Relaxed structures from a DFT study of gaseous Ru(EtCp)(CO); name: carbonyl(ethylcyclopentadienyl)ruthenium

They can include metastable forms and fragments. An ion may have rearranged or come apart. Learned potentials proposed many of the starting structures.

The neutral form of Ru(EtCp)(CO) (8 C, 9 H, 1 O and 1 Ru atoms, doublet), relaxed in ωB97X-D3(BJ):
19
pbc="F F F"
Ru 0.299 1.741 0.378
C 0.205 0.02 1.692
C 0.17 -0.384 0.292
C -0.935 -1.187 -0.342
C -1.044 -1.031 -1.856
C 1.432 -0.036 -0.292
C 2.203 0.625 0.717
C 1.469 0.616 1.943
H -0.581 -0.166 2.423
H -0.767 -2.249 -0.088
H -1.888 -0.907 0.136
H -1.209 0.021 -2.132
H -1.882 -1.626 -2.25
H -0.127 -1.373 -2.363
H 1.747 -0.241 -1.313
H 3.206 1.033 0.583
H 1.803 1.036 2.892
C -1.49 2.03 -0.076
O -2.612 2.077 -0.346

The cation of Ru(EtCp)(CO) (8 C, 9 H, 1 O and 1 Ru atoms, charge +1, singlet), relaxed in ωB97X-D3(BJ):
19
pbc="F F F"
Ru 0.583 1.544 0.4
C 1.497 -0.304 1.119
C 0.307 -0.555 0.329
C -0.916 -1.289 0.795
C -2.188 -0.965 0.016
C 0.564 -0.035 -0.985
C 1.854 0.598 -0.981
C 2.431 0.386 0.324
H 1.62 -0.566 2.172
H -0.687 -2.367 0.719
H -1.053 -1.089 1.871
H -2.439 0.106 0.074
H -3.038 -1.526 0.429
H -2.1 -1.244 -1.046
H -0.12 -0.083 -1.833
H 2.339 1.087 -1.826
H 3.398 0.77 0.656
C -0.674 2.547 -0.732
O -1.378 2.987 -1.5

The anion of Ru(EtCp)(CO) (8 C, 9 H, 1 O and 1 Ru atoms, charge -1, triplet), relaxed in ωB97X-D3(BJ):
19
pbc="F F F"
Ru -0.097 1.837 0.049
C 0.813 0.078 1.159
C 0.484 -0.311 -0.182
C -0.476 -1.395 -0.602
C -1.613 -1.642 0.389
C 1.321 0.438 -1.077
C 2.145 1.298 -0.289
C 1.834 1.082 1.083
H 0.398 -0.343 2.074
H -0.901 -1.117 -1.581
H 0.083 -2.339 -0.761
H -1.226 -1.984 1.364
H -2.306 -2.414 0.015
H -2.178 -0.713 0.557
H 1.34 0.341 -2.163
H 2.876 2.011 -0.674
H 2.295 1.591 1.93
C -1.839 1.864 -0.466
O -2.954 1.718 -0.826
